Relaxed crystal structures

Ca2TeO5 (C2/c), relaxed in r2SCAN:
{"group": "C2/c", "cell": {"a": 11.067, "b": 5.427, "c": 7.504, "beta": 109.69}, "sites": [["Ca", "8f", 0.173, 0.4729, 0.3352], ["Te", "4a", 0, 0, 0], ["O", "4e", 0, 0.1249, 0.25], ["O", "8f", 0.1311, 0.2331, 0.0279], ["O", "8f", 0.1338, 0.2392, 0.6007]]}

BeTe (F-43m), relaxed in SCAN:
{"group": "F-43m", "cell": {"a": 5.646}, "sites": [["Be", "4a", 0, 0, 0], ["Te", "4c", 0.25, 0.25, 0.25]]}
